Relaxed structures from a DFT study of Al on Ga's site next to N on O's site in InGaZnO4 (P2/m)

They can include metastable forms and reference structures, such as a clean host or a free molecule. Learned potentials proposed many of the starting structures, and made any amorphous part.

A periodic cell (AlGa23In24NO95Zn24, charge -1), relaxed in DD-r2SCAN (24.7% exact exchange):
168
Lattice="-9.4467 3.2725 -8.5453 -1.9887 -9.8174 8.5453 -7.7065 6.545 8.5453" pbc="T T T"
O -11.399 4.946 -5.369
O -8.522 3.278 -5.258
In -10.443 0.005 -4.332
In -7.581 1.635 -4.256
In -10.443 3.266 -4.327
O -6.597 -0.001 -3.266
O -12.33 3.256 -3.303
O -9.505 -1.629 -3.162
O -9.495 1.635 -3.16
Zn -12.37 0.003 -1.341
Zn -6.634 -0.013 -1.29
Zn -12.374 3.262 -1.341
Zn -6.641 3.262 -1.288
Zn -12.38 6.552 -1.288
Ga -9.503 -1.634 -1.236
Ga -9.499 1.631 -1.243
Ga -3.764 1.603 -1.202
Ga -9.502 4.906 -1.233
Ga -15.244 8.187 -1.217
O -10.4 -3.269 -1.029
O -10.408 -0.001 -1.025
O -4.676 -0.038 -0.999
O -10.407 3.268 -1.023
O -7.676 -1.639 -0.927
O -13.382 1.631 -0.911
O -7.667 1.627 -0.924
O -13.387 4.9 -0.926
O -9.488 -4.91 0.929
O -9.487 -1.637 0.93
O -9.482 1.631 0.919
O -3.764 1.633 0.924
O -15.214 4.912 0.909
O -9.485 4.911 0.914
O -15.215 8.185 0.923
O -12.468 -3.272 1.04
O -6.755 -3.274 1.034
O -12.47 -0.002 1.039
O -6.751 -0.009 1.025
O -12.475 3.272 1.034
O -6.748 3.267 1.02
O -12.479 6.549 1.019
Ga -7.658 -4.906 1.237
Ga -13.366 -1.637 1.234
Ga -7.655 -1.639 1.232
O -3.736 -1.641 1.222
Al -1.945 -1.636 1.162
O -1.053 -0.013 1.186
Ga -13.373 1.633 1.215
Ga -7.651 1.626 1.223
Ga -13.382 4.907 1.212
Zn -10.533 -6.544 1.3
Zn -10.502 -3.274 1.309
Zn -4.771 -3.256 1.293
Zn -10.504 0 1.297
Zn -4.768 -0.023 1.294
Zn -10.505 3.268 1.278
Zn -16.252 6.55 1.295
O -1.891 -1.636 3.132
O -7.652 1.629 3.149
O -13.386 4.91 3.139
O -7.645 4.909 3.137
O -7.655 -4.914 3.167
O -13.375 -1.629 3.166
O -7.658 -1.639 3.163
O -13.376 1.631 3.153
O -13.371 8.187 3.154
O -10.541 -3.271 3.285
O -4.85 -3.32 3.285
O -10.546 0 3.278
O -4.85 0.041 3.286
O -16.258 3.273 3.278
O -10.541 3.265 3.251
O -4.822 3.282 3.279
O -16.228 6.541 3.281
O -10.543 6.551 3.252
In -3.831 -1.638 4.138
In -12.433 3.27 4.241
In -9.567 4.907 4.245
In -12.433 6.547 4.248
In -6.71 -6.552 4.29
In -9.569 -4.91 4.285
In -3.854 -4.916 4.29
In -12.434 -3.269 4.284
In -6.71 -3.277 4.287
In -15.292 -1.632 4.283
In -9.57 -1.635 4.274
In -12.43 0.007 4.286
In -6.711 -0.001 4.288
In -15.29 1.64 4.276
In -9.571 1.637 4.265
In -3.855 1.641 4.29
In -6.711 3.271 4.267
In -15.288 4.91 4.284
O -2.882 -3.258 5.241
O -8.598 3.267 5.234
O -2.887 -6.558 5.283
O -8.592 -6.548 5.287
O -14.325 -3.26 5.289
O -8.601 -3.272 5.28
O -14.321 0.006 5.276
O -8.604 0 5.273
O -14.311 3.272 5.27
O -11.501 4.906 5.323
O -5.767 -8.202 5.403
O -11.492 -4.914 5.39
O -5.774 -4.924 5.407
O -11.488 -1.633 5.395
O -5.754 -1.641 5.375
O -17.204 1.637 5.389
O -5.775 1.649 5.4
O -11.486 1.652 5.395
Zn -8.685 3.355 7.221
Ga -11.411 4.907 7.235
Zn -8.684 6.465 7.224
Zn -2.923 -6.56 7.257
Ga -5.764 -4.922 7.331
Zn -8.637 -3.269 7.253
Ga -11.489 -1.623 7.325
Ga -5.762 -1.639 7.295
Zn -14.36 0.007 7.253
Zn -8.639 0.017 7.251
Ga -17.212 1.635 7.324
Ga -5.783 1.644 7.327
Ga -11.475 1.665 7.338
Zn -14.346 3.278 7.25
O -6.66 -6.564 7.524
O -12.391 -3.268 7.518
O -6.665 -3.276 7.515
O -18.124 0.013 7.519
O -12.388 0.016 7.507
O -6.668 -0.008 7.505
O -12.388 3.307 7.542
O -6.69 3.272 7.521
O -3.918 -8.194 7.645
O -9.656 -4.913 7.622
O -3.929 -4.906 7.622
O -15.391 -1.627 7.625
O -9.655 -1.63 7.622
O -15.378 1.644 7.623
O -9.639 1.65 7.635
N -9.658 4.91 7.763
O -5.753 -4.911 9.467
O -11.474 -1.627 9.459
O -5.759 -1.635 9.47
O -11.474 1.632 9.461
O -8.738 -3.269 9.562
O -14.46 0.003 9.573
O -8.736 0.006 9.572
O -8.761 3.285 9.728
Ga -3.917 -8.199 9.78
Ga -9.64 -4.911 9.758
Zn -12.493 -3.267 9.829
Zn -6.768 -3.271 9.844
Ga -15.375 -1.63 9.768
Ga -9.639 -1.627 9.767
Zn -6.773 0.001 9.849
Ga -9.637 1.655 9.775
Zn -6.765 -6.556 9.852
Zn -12.491 0.01 9.855
O -9.639 -1.633 11.691
O -9.661 1.6 11.715
O -6.811 -3.271 11.819
O -12.536 -0.01 11.828
In -8.7 -3.27 12.812
In -11.56 -1.64 12.817
In -8.704 0 12.824
O -10.585 -3.27 13.78
O -7.766 -4.904 13.937

A periodic cell (AlGa23In24NO95Zn24, charge +2, net moment 1 μB), relaxed in r2SCAN:
168
Lattice="-9.5138 3.2959 -8.5977 -2.0024 -9.8877 8.5977 -7.7605 6.5918 8.5977" pbc="T T T"
O -11.441 4.901 -5.402
O -8.661 3.291 -5.27
In -7.635 1.642 -4.287
In -10.456 -0.125 -4.116
In -10.467 3.407 -4.142
O -6.625 -0.011 -3.281
O -12.398 3.242 -3.324
O -9.634 1.648 -3.212
O -9.511 -1.74 -3.12
Zn -12.464 -0.013 -1.285
Zn -6.683 -0.022 -1.295
Zn -12.464 3.285 -1.299
Zn -6.695 3.279 -1.294
Zn -12.457 6.6 -1.316
Ga -9.556 -1.681 -1.17
Ga -9.577 1.632 -1.208
Ga -3.796 1.601 -1.206
Ga -9.557 4.972 -1.182
Ga -15.319 8.241 -1.249
O -10.478 -0.025 -1.116
O -10.476 3.301 -1.079
O -10.488 -3.321 -0.995
O -13.493 1.64 -0.977
O -7.727 1.622 -0.967
O -7.703 -1.658 -0.89
O -4.666 -0.105 -0.916
O -13.473 4.94 -0.938
O -9.549 -4.956 0.945
O -9.568 -1.639 0.922
Al -1.781 -1.645 0.859
O -9.567 1.622 0.882
O -9.554 4.937 0.917
O -15.317 4.957 0.917
O -15.314 8.24 0.943
O -12.565 -3.33 1.05
O -12.55 -0.009 0.997
O -6.789 0.001 1.03
O -3.783 1.586 0.955
O -12.56 3.28 1.008
O -6.79 3.27 1.01
O -12.562 6.595 1.037
O -6.786 -3.295 1.058
O -1.005 -0.072 1.053
Ga -7.703 -4.948 1.248
Ga -13.461 -1.668 1.235
Ga -13.468 1.632 1.229
Ga -7.716 1.642 1.233
Ga -13.467 4.943 1.197
Zn -10.55 -6.594 1.338
Zn -10.582 -3.309 1.312
Ga -7.715 -1.647 1.254
Zn -10.591 -0.007 1.346
Zn -10.58 3.284 1.264
Zn -16.307 6.595 1.347
Zn -4.842 -3.275 1.39
Zn -4.845 -0.019 1.379
N -3.538 -1.647 1.47
O -2.748 -1.643 2.62
O -13.48 4.937 3.141
O -7.679 4.939 3.13
O -7.723 -4.959 3.191
O -13.462 -1.634 3.174
O -7.742 -1.641 3.189
O -13.473 1.625 3.164
O -7.742 1.654 3.166
O -10.616 3.279 3.235
O -10.609 6.618 3.235
O -13.485 8.262 3.168
O -10.62 -3.288 3.294
O -10.64 0.012 3.311
O -16.351 3.289 3.299
O -4.848 3.286 3.274
O -16.405 6.58 3.341
O -4.927 -3.319 3.362
O -4.934 0.012 3.351
In -12.524 3.278 4.211
In -9.614 4.95 4.158
In -12.524 6.61 4.199
In -6.762 -6.601 4.336
In -9.633 -4.934 4.303
In -3.891 -4.948 4.318
In -12.519 -3.263 4.29
In -6.815 -3.315 4.337
In -15.394 -1.652 4.292
In -9.66 -1.637 4.327
In -12.524 0.013 4.345
In -6.824 0.021 4.333
In -15.392 1.64 4.324
In -3.892 1.642 4.294
In -9.66 1.662 4.3
In -6.75 3.295 4.274
In -15.363 4.919 4.319
In -4.041 -1.652 4.447
O -8.679 -6.597 5.321
O -2.896 -6.594 5.312
O -14.416 -3.315 5.301
O -8.695 -3.289 5.337
O -2.885 -3.249 5.28
O -14.423 -0.008 5.33
O -8.707 0.031 5.34
O -14.367 3.285 5.332
O -8.675 3.333 5.259
O -11.553 4.947 5.285
O -5.815 -8.295 5.448
O -17.323 1.63 5.431
O -5.823 1.66 5.436
O -5.822 -4.963 5.459
O -11.54 -4.87 5.473
O -11.581 -1.63 5.452
O -5.917 -1.646 5.478
O -11.577 1.71 5.459
Ga -11.562 4.946 7.11
Zn -8.657 3.263 7.195
Zn -8.652 6.632 7.192
Zn -2.944 -6.613 7.299
Zn -8.702 -3.282 7.318
Zn -14.452 0.013 7.312
Zn -8.711 0.03 7.324
Zn -14.435 3.304 7.313
Ga -5.813 -4.97 7.396
Ga -5.848 -1.652 7.423
Ga -11.568 -1.611 7.394
Ga -17.316 1.642 7.374
Ga -11.559 1.699 7.404
Ga -5.818 1.654 7.374
O -6.713 -6.644 7.593
O -12.487 -3.267 7.602
O -6.731 -3.32 7.597
O -18.238 -0.006 7.565
O -6.741 0.015 7.592
O -12.469 0.056 7.589
O -6.73 3.311 7.564
O -9.755 4.948 7.645
O -3.948 -8.284 7.697
O -3.954 -4.964 7.667
O -9.705 -4.947 7.695
O -15.48 -1.643 7.677
O -9.716 -1.622 7.691
O -15.47 1.666 7.687
O -9.711 1.707 7.716
O -12.421 3.405 7.695
O -5.793 -4.968 9.519
O -11.554 -1.609 9.522
O -5.798 -1.647 9.512
O -8.795 -3.278 9.628
O -14.544 0.006 9.626
O -11.546 1.704 9.572
O -8.801 0.045 9.656
O -8.765 3.377 9.667
Ga -3.93 -8.293 9.848
Ga -9.688 -4.945 9.79
Ga -15.465 -1.639 9.813
Ga -9.703 -1.623 9.823
Zn -6.809 -6.625 9.892
Zn -12.577 -3.269 9.853
Zn -6.816 -3.311 9.901
Zn -12.57 0.032 9.921
Zn -6.818 0.01 9.914
Ga -9.688 1.707 9.862
O -9.708 -1.646 11.765
O -9.684 1.687 11.809
O -6.84 -3.295 11.879
O -12.63 0.003 11.905
In -8.745 -3.302 12.866
In -11.642 -1.645 12.882
In -8.752 -0.034 12.889
O -10.668 -3.319 13.852
O -7.811 -4.948 14.007

A periodic cell (AlGa23In24NO95Zn24, net moment 1 μB), relaxed in r2SCAN:
168
Lattice="-9.5138 3.2959 -8.5977 -2.0024 -9.8877 8.5977 -7.7605 6.5918 8.5977" pbc="T T T"
O -11.461 4.943 -5.431
O -8.612 3.295 -5.307
In -10.514 0 -4.301
In -7.639 1.649 -4.287
In -10.515 3.296 -4.3
O -6.661 -0.012 -3.29
O -12.422 3.304 -3.287
O -9.562 -1.646 -3.177
O -9.57 1.649 -3.167
Zn -12.458 0.003 -1.306
Zn -6.703 -0.002 -1.306
Zn -12.462 3.306 -1.309
Zn -6.701 3.296 -1.299
Zn -12.444 6.582 -1.342
Ga -9.567 -1.646 -1.234
Ga -3.81 1.646 -1.226
Ga -9.573 1.65 -1.223
Ga -9.567 4.945 -1.226
Ga -15.32 8.236 -1.218
O -10.481 -3.293 -1.033
O -10.482 0 -1.028
O -4.725 -0.004 -1.028
O -10.492 3.299 -1.019
O -7.72 -1.65 -0.923
O -7.724 1.646 -0.924
O -13.473 1.658 -0.922
O -13.461 4.962 -0.855
O -9.557 -4.94 0.921
O -3.795 -1.652 0.925
O -9.557 -1.645 0.926
O -3.799 1.645 0.927
O -9.564 1.66 0.927
O -9.556 4.955 0.918
O -15.314 8.255 0.913
O -12.551 -3.294 1.03
O -6.796 -3.295 1.034
O -12.553 0.004 1.03
O -6.798 0.003 1.03
O -1.035 -0.003 1.027
O -6.798 3.297 1.029
O -15.27 4.919 0.955
O -12.6 3.321 1.059
N -12.57 6.549 1.094
Ga -7.709 -4.942 1.233
Ga -1.945 -1.653 1.229
Ga -13.465 -1.646 1.232
Ga -7.708 -1.647 1.231
Ga -13.468 1.651 1.232
Ga -7.713 1.65 1.233
Al -13.49 4.901 1.232
Zn -10.576 -6.588 1.31
Zn -10.575 -3.292 1.306
Zn -4.819 -3.301 1.305
Zn -10.575 0.004 1.307
Zn -4.82 -0.006 1.301
Zn -10.601 3.314 1.297
Zn -16.308 6.579 1.299
O -13.471 4.942 3.119
O -7.71 -4.945 3.176
O -13.468 -1.649 3.174
O -7.708 -1.645 3.175
O -1.952 -1.647 3.173
O -13.472 1.641 3.175
O -7.706 1.649 3.177
O -7.71 4.943 3.176
O -13.472 8.248 3.198
O -10.613 -3.296 3.288
O -4.859 -3.295 3.289
O -10.615 0.003 3.289
O -4.861 -0.005 3.285
O -16.378 3.29 3.287
O -10.614 3.298 3.281
O -4.862 3.298 3.284
O -16.373 6.598 3.282
O -10.615 6.592 3.301
In -6.759 -6.59 4.31
In -9.638 -4.944 4.303
In -3.881 -4.944 4.295
In -12.512 -3.296 4.298
In -6.76 -3.295 4.3
In -15.399 -1.648 4.3
In -9.637 -1.646 4.299
In -3.881 -1.649 4.301
In -12.518 0 4.303
In -6.758 0.001 4.307
In -15.398 1.646 4.306
In -9.64 1.65 4.299
In -3.88 1.645 4.274
In -12.521 3.299 4.277
In -6.758 3.295 4.304
In -15.394 4.944 4.276
In -9.639 4.942 4.302
In -12.522 6.586 4.304
O -8.664 -6.59 5.319
O -2.905 -6.59 5.31
O -14.422 -3.307 5.296
O -8.661 -3.294 5.31
O -2.903 -3.296 5.31
O -14.421 -0.003 5.315
O -8.659 0.004 5.313
O -14.416 3.304 5.298
O -8.659 3.294 5.315
O -5.81 -8.242 5.433
O -11.569 -4.95 5.425
O -5.808 -4.944 5.428
O -11.565 -1.644 5.423
O -5.808 -1.647 5.43
O -17.328 1.649 5.426
O -5.79 1.648 5.438
O -11.57 1.653 5.423
O -11.576 4.938 5.423
Zn -2.944 -6.589 7.292
Zn -8.7 -3.296 7.291
Zn -14.462 -0.006 7.301
Zn -8.699 0.001 7.295
Zn -14.461 3.297 7.282
Zn -8.698 3.292 7.298
Zn -8.699 6.59 7.295
Ga -5.811 -4.944 7.37
Ga -11.567 -1.648 7.369
Ga -5.81 -1.649 7.374
Ga -17.328 1.65 7.369
Ga -11.572 1.647 7.366
Ga -5.798 1.648 7.379
Ga -11.572 4.939 7.368
O -12.487 -3.295 7.526
O -6.725 -6.592 7.572
O -6.725 -3.296 7.566
O -18.237 0 7.559
O -12.484 -0.001 7.567
O -6.718 0.006 7.572
O -12.487 3.294 7.571
O -6.718 3.285 7.588
O -3.963 -8.239 7.678
O -9.721 -4.942 7.671
O -3.963 -4.941 7.675
O -15.465 -1.677 7.652
O -9.718 -1.648 7.67
O -15.479 1.65 7.665
O -9.724 1.648 7.675
O -9.722 4.94 7.67
O -5.8 -4.943 9.524
O -11.558 -1.662 9.515
O -5.803 -1.654 9.519
O -11.561 1.641 9.525
O -8.796 -3.297 9.629
O -14.566 0.003 9.62
O -8.797 -0.002 9.626
O -8.787 3.292 9.628
Ga -3.95 -8.24 9.821
Ga -9.714 -4.941 9.831
Ga -15.468 -1.654 9.847
Ga -9.712 -1.651 9.829
Ga -9.711 1.647 9.826
Zn -6.823 -6.591 9.899
Zn -12.619 -3.298 9.903
Zn -6.822 -3.298 9.909
Zn -12.584 -0.013 9.901
Zn -6.82 -0.001 9.903
O -9.714 -1.649 11.771
O -9.712 1.648 11.769
O -6.863 -3.297 11.891
O -12.622 -0.003 11.884
In -8.764 -3.297 12.903
In -11.643 -1.647 12.9
In -8.763 0 12.897
O -10.665 -3.297 13.911
O -7.814 -4.95 14.03

A periodic cell (AlGa23In24NO95Zn24, charge -1), relaxed in r2SCAN:
168
Lattice="-9.5138 3.2959 -8.5977 -2.0024 -9.8877 8.5977 -7.7605 6.5918 8.5977" pbc="T T T"
O -11.48 4.982 -5.403
O -8.582 3.301 -5.296
In -10.517 0.005 -4.356
In -10.517 3.29 -4.351
In -7.635 1.646 -4.281
O -6.642 -0.001 -3.279
O -12.418 3.28 -3.313
O -9.571 -1.641 -3.178
O -9.562 1.647 -3.175
Zn -12.458 0.001 -1.344
Zn -6.679 -0.014 -1.295
Zn -12.463 3.287 -1.343
Zn -6.686 3.284 -1.292
Zn -12.47 6.6 -1.292
Ga -9.571 -1.647 -1.238
Ga -9.566 1.642 -1.245
Ga -3.789 1.613 -1.206
Ga -9.571 4.942 -1.235
Ga -15.356 8.246 -1.221
O -10.479 -3.293 -1.03
O -10.487 -0.002 -1.025
O -4.711 -0.041 -1
O -10.487 3.292 -1.022
O -7.726 -1.652 -0.93
O -13.474 1.642 -0.915
O -7.717 1.637 -0.927
O -13.481 4.936 -0.929
O -9.559 -4.947 0.932
O -9.556 -1.65 0.932
O -9.551 1.641 0.92
O -3.792 1.642 0.928
O -15.327 4.949 0.913
O -9.554 4.946 0.916
O -15.329 8.244 0.926
O -12.55 -3.298 1.041
O -6.796 -3.298 1.035
O -12.552 -0.003 1.04
O -6.79 -0.01 1.025
O -12.559 3.295 1.033
O -6.788 3.289 1.02
O -12.563 6.597 1.018
Ga -7.711 -4.941 1.24
Ga -13.459 -1.65 1.237
Ga -7.707 -1.652 1.235
O -3.761 -1.653 1.227
Al -1.957 -1.649 1.178
O -1.059 -0.018 1.197
Ga -13.467 1.644 1.219
Ga -7.703 1.636 1.225
Ga -13.477 4.942 1.215
Zn -10.61 -6.591 1.305
Zn -10.575 -3.298 1.314
Zn -4.802 -3.276 1.298
Zn -10.578 -0.001 1.301
Zn -4.799 -0.027 1.3
Zn -10.579 3.291 1.279
Zn -16.37 6.597 1.3
O -7.698 4.945 3.149
O -7.71 -4.949 3.183
O -7.712 -1.651 3.179
O -13.469 -1.641 3.182
O -1.906 -1.647 3.151
O -13.471 1.643 3.169
O -7.706 1.64 3.163
O -13.481 4.946 3.154
O -13.467 8.246 3.17
O -10.615 -3.294 3.299
O -4.884 -3.343 3.298
O -10.62 0 3.29
O -4.883 0.041 3.3
O -16.372 3.297 3.292
O -10.616 3.287 3.26
O -4.855 3.305 3.292
O -16.342 6.588 3.296
O -10.618 6.599 3.261
In -3.86 -1.65 4.171
In -6.757 -6.599 4.316
In -3.881 -4.951 4.318
In -9.636 -4.946 4.312
In -12.521 -3.292 4.312
In -6.757 -3.3 4.313
In -15.4 -1.643 4.31
In -9.637 -1.647 4.3
In -12.517 0.007 4.312
In -6.758 -0.001 4.314
In -9.638 1.648 4.289
In -15.398 1.652 4.303
In -3.883 1.652 4.318
In -12.521 3.293 4.266
In -6.758 3.295 4.291
In -15.395 4.946 4.311
In -9.634 4.942 4.261
In -12.52 6.594 4.273
O -8.652 -6.594 5.327
O -2.908 -6.606 5.323
O -14.426 -3.283 5.329
O -8.662 -3.295 5.32
O -2.903 -3.282 5.282
O -14.422 0.006 5.316
O -8.666 0.001 5.312
O -14.411 3.296 5.31
O -8.659 3.292 5.269
O -5.805 -8.261 5.438
O -5.814 -4.96 5.443
O -11.573 -4.949 5.427
O -5.793 -1.653 5.412
O -11.568 -1.644 5.431
O -17.325 1.648 5.425
O -11.565 1.665 5.431
O -5.817 1.662 5.436
O -11.578 4.941 5.357
Zn -2.945 -6.61 7.305
Zn -8.698 -3.292 7.301
Ga -5.804 -1.65 7.345
Zn -14.462 0.008 7.301
Zn -8.702 0.021 7.298
Zn -14.446 3.301 7.298
Zn -8.751 3.389 7.262
Ga -11.488 4.942 7.282
Zn -8.75 6.502 7.264
Ga -5.805 -4.958 7.38
Ga -11.571 -1.633 7.374
Ga -17.336 1.645 7.374
Ga -11.555 1.679 7.386
Ga -5.827 1.657 7.375
O -6.71 -6.613 7.576
O -12.484 -3.29 7.57
O -6.716 -3.3 7.567
O -18.263 0.013 7.571
O -12.481 0.018 7.558
O -6.721 -0.007 7.555
O -12.477 3.333 7.593
O -6.749 3.297 7.572
O -3.939 -8.259 7.695
O -9.72 -4.948 7.671
O -3.954 -4.943 7.673
O -15.499 -1.637 7.675
O -9.719 -1.64 7.671
O -15.484 1.656 7.673
O -9.7 1.669 7.684
N -9.723 4.946 7.818
O -5.796 -4.947 9.523
O -11.558 -1.636 9.514
O -5.802 -1.646 9.524
O -11.556 1.646 9.516
O -8.793 -3.291 9.614
O -14.556 0.003 9.626
O -8.791 0.008 9.624
Ga -3.942 -8.26 9.838
Ga -9.705 -4.946 9.811
Ga -15.484 -1.64 9.824
Ga -9.705 -1.637 9.822
Ga -9.702 1.669 9.832
O -8.822 3.314 9.793
Zn -6.81 -6.605 9.908
Zn -12.581 -3.289 9.883
Zn -6.815 -3.295 9.901
Zn -12.578 0.013 9.912
Zn -6.82 0.001 9.907
O -9.706 -1.644 11.759
O -9.73 1.611 11.785
O -6.857 -3.294 11.883
O -12.624 -0.008 11.892
In -8.76 -3.294 12.888
In -11.641 -1.651 12.892
In -8.765 -0.001 12.904
O -10.661 -3.295 13.867
O -7.821 -4.939 14.025
